Relaxed structures from a DFT study of N on O's site in ZrO2 (P21/c); on the O site with 3 Zr at a mean 2.09 Å

They can include metastable forms, forms that only their symmetry keeps from distorting, and reference structures, such as a clean host or a free molecule. Many lattices were held, and may come from another functional. Learned potentials proposed many of the starting structures, and made any amorphous part.

A supercell with the defect (1 N, 95 O and 48 Zr atoms, net moment 1 μB), relaxed in HSE06:
144
Lattice="-4.2917 -10.4497 -5.2508 4.2917 -10.4497 5.2508 -11.1685 5.2249 5.2802" pbc="T T T"
Zr -3.378 -10.229 -3.728
O -4.948 -9.111 -2.749
O -4.499 -11.797 -2.496
O -4.497 -6.572 -2.498
O -2.613 -14.775 -1.831
O -7.775 -9.56 -1.828
O -2.616 -9.553 -1.833
O -2.618 -4.31 -1.83
Zr -6.059 -10.669 -1.521
Zr -6.076 -5.464 -1.516
Zr -3.817 -13.288 -1.093
Zr -8.973 -8.065 -1.086
Zr -3.813 -8.06 -1.095
O -2.1 -17.393 -0.791
O -7.251 -12.169 -0.793
O -2.105 -12.164 -0.788
O -7.262 -6.953 -0.779
O -12.404 -6.943 -0.771
O -2.105 -6.935 -0.786
O -0.213 -19.612 -0.126
O -5.382 -14.408 -0.111
O -0.225 -14.402 -0.124
O -10.535 -9.181 -0.105
O -5.381 -9.185 -0.119
O -0.225 -9.18 -0.122
O -10.536 -3.955 -0.103
O -5.425 -3.982 -0.097
O -0.239 -3.942 -0.126
O -4.928 -11.72 0.132
O -10.078 -6.495 0.145
O -4.928 -6.508 0.133
O -3.052 -13.962 0.798
O -8.204 -8.737 0.807
O -3.047 -8.738 0.795
O -13.349 -3.506 0.818
O -8.214 -3.501 0.816
O -3.072 -3.535 0.815
Zr -1.338 -18.064 1.103
Zr -6.49 -12.839 1.111
Zr -1.342 -12.839 1.099
Zr -11.644 -7.615 1.124
Zr -6.495 -7.618 1.116
Zr -1.335 -7.618 1.106
Zr -11.642 -2.387 1.129
Zr -6.499 -2.395 1.119
Zr -1.348 -2.4 1.118
Zr -4.25 -15.454 1.536
Zr 0.908 -15.449 1.524
Zr -9.398 -10.229 1.546
Zr -4.247 -10.228 1.532
Zr 0.919 -10.236 1.528
Zr -9.4 -5.004 1.547
Zr -4.251 -5.016 1.545
Zr 0.91 -5.003 1.529
Zr -4.253 0.223 1.529
O -2.542 -16.578 1.841
O -7.687 -11.346 1.849
O -2.545 -11.349 1.838
O -7.686 -6.116 1.846
O -2.536 -0.893 1.812
O -12.836 -6.121 1.863
O -2.537 -6.137 1.852
O -7.69 -0.894 1.851
O -0.675 -14.35 2.502
O -5.814 -14.33 2.516
O -10.962 -9.103 2.526
O -5.812 -9.11 2.514
O -0.652 -9.113 2.509
O -10.964 -3.879 2.529
O -5.813 -3.882 2.525
O -0.653 -3.902 2.518
O -5.813 1.342 2.516
O -0.228 -11.807 2.739
O -5.359 -17.02 2.765
O -10.507 -11.782 2.774
O -5.358 -11.793 2.764
O -10.509 -6.566 2.774
O -5.364 -6.575 2.767
O -0.199 -6.577 2.754
O -10.514 -1.34 2.777
O -5.359 -1.343 2.759
O -8.633 -14.778 3.439
O -3.49 -14.786 3.432
O -8.633 -9.556 3.438
O -3.482 -9.555 3.426
O 1.681 -9.564 3.429
O -8.638 -4.333 3.445
O -3.485 -4.342 3.44
O -8.635 0.896 3.441
Zr -6.922 -15.896 3.745
Zr -6.918 -10.667 3.742
Zr -1.773 -10.675 3.727
Zr -1.768 -5.453 3.736
Zr -6.923 -5.446 3.746
Zr -6.925 -0.221 3.742
Zr -12.074 -10.669 3.755
Zr -12.074 -5.446 3.756
Zr -12.078 -0.217 3.757
Zr -9.814 -13.27 4.175
Zr -4.678 -13.284 4.167
Zr 0.411 -13.323 4.153
Zr -9.827 -8.058 4.174
Zr -4.676 -8.061 4.166
Zr 0.48 -8.065 4.157
Zr -9.831 -2.834 4.178
Zr -4.676 -2.836 4.161
Zr -9.829 2.397 4.179
N 2.164 -12.162 4.43
O -8.113 -12.159 4.486
O -2.963 -12.172 4.471
O -8.11 -6.952 4.469
O -2.964 -6.948 4.475
O -8.119 -1.716 4.478
O -6.24 -9.18 5.146
O -1.088 -9.187 5.137
O -6.241 -3.954 5.144
O -10.939 -11.712 5.404
O -5.787 -11.717 5.396
O -0.633 -11.729 5.378
O -10.938 -6.493 5.402
O -5.783 -6.492 5.391
O -0.635 -6.498 5.383
O -10.944 -1.261 5.404
O -5.787 -1.268 5.39
O -10.915 3.96 5.403
O 1.241 -8.732 6.05
O -9.066 -8.727 6.071
O -3.912 -8.733 6.061
O -9.072 -3.494 6.077
O -3.91 -3.502 6.056
O -9.066 1.715 6.068
Zr -7.352 -7.609 6.371
Zr -2.202 -7.615 6.365
Zr -7.353 -2.383 6.369
Zr -5.109 -10.224 6.799
Zr -5.098 -4.998 6.787
O -8.552 -11.342 7.116
O -8.511 -6.081 7.071
O -3.39 -6.115 7.098
O -8.546 -0.892 7.112
O -6.673 -9.1 7.779
O -6.651 -3.858 7.764
O -6.205 -6.563 8.02
Zr -7.732 -5.403 8.989
